Relaxed point defects in Ga3Pt5 (Cmmm)

Each is one defect in a periodic cell, named by the atoms that it adds and removes. Nearby atoms may have rearranged, and its site needn't be the most stable one. Unless it was free, the lattice is the bulk crystal's, which may come from another functional.

One Pt vacancy (Ga24Pt39), relaxed in r2SCAN:
63
Lattice="7.4906 0 7.9113 -7.4906 -8.03 0 -14.9811 -16.06 -15.8225" pbc="T T T"
Pt -13.35 -16.06 -13.866
Pt -17.162 -20.055 -13.844
Ga -14.981 -16.06 -11.867
Pt -13.113 -14.058 -11.889
Ga -11.236 -12.045 -11.867
Pt -16.849 -18.062 -11.845
Pt -11.236 -16.06 -11.796
Ga -14.964 -21.792 -9.882
Ga -14.998 -18.358 -9.882
Ga -11.236 -17.787 -9.879
Pt -13.489 -16.06 -9.882
Ga -11.236 -14.333 -9.879
Pt -9.672 -12.065 -9.89
Ga -11.236 -20.065 -7.911
Pt -13.123 -18.053 -7.911
Pt -11.236 -16.06 -7.911
Pt -9.349 -14.067 -7.911
Ga -11.236 -12.055 -7.911
Pt -7.491 -12.045 -7.911
Pt -12.8 -20.055 -5.932
Ga -11.236 -17.787 -5.943
Pt -8.983 -16.06 -5.94
Ga -11.236 -14.333 -5.943
Ga -7.474 -13.762 -5.941
Pt -9.672 -12.065 -5.932
Ga -7.507 -10.328 -5.941
Pt -5.998 -8.03 -5.94
Pt -11.236 -16.06 -4.027
Pt -7.491 -12.045 -3.956
Pt -9.359 -10.032 -3.978
Ga -7.491 -8.03 -3.956
Ga -3.745 -4.015 -3.956
Pt -9.359 -14.058 -3.934
Pt -5.622 -10.032 -3.934
Pt -5.622 -6.028 -3.934
Pt -9.122 -16.06 -1.956
Ga -7.507 -13.762 -1.97
Pt -5.31 -12.065 -1.979
Ga -7.474 -10.328 -1.97
Pt -5.859 -8.03 -1.956
Pt -2.181 -3.995 -1.979
Ga -3.745 -9.613 -1.894
Ga -3.745 -6.447 -1.894
Pt -5.632 -14.067 0
Pt -5.464 -10.039 0
Pt -2.027 -10.039 0
Ga -7.406 -8.03 0
Ga -0.085 -8.03 0
Pt -5.464 -6.021 0
Pt -2.027 -6.021 0
Pt 0 -4.015 0
Pt -1.859 -1.993 0
Ga -3.745 -9.613 1.894
Ga -3.745 -6.447 1.894
Pt -5.31 -12.065 1.979
Pt -1.631 -8.03 1.956
Ga -0.017 -5.732 1.97
Ga 0.017 -2.298 1.97
Pt -1.868 -6.028 3.934
Pt 1.868 -2.002 3.934
Pt 0 -4.015 3.956
Pt -1.493 -8.03 5.94
Pt 2.181 -3.995 5.932
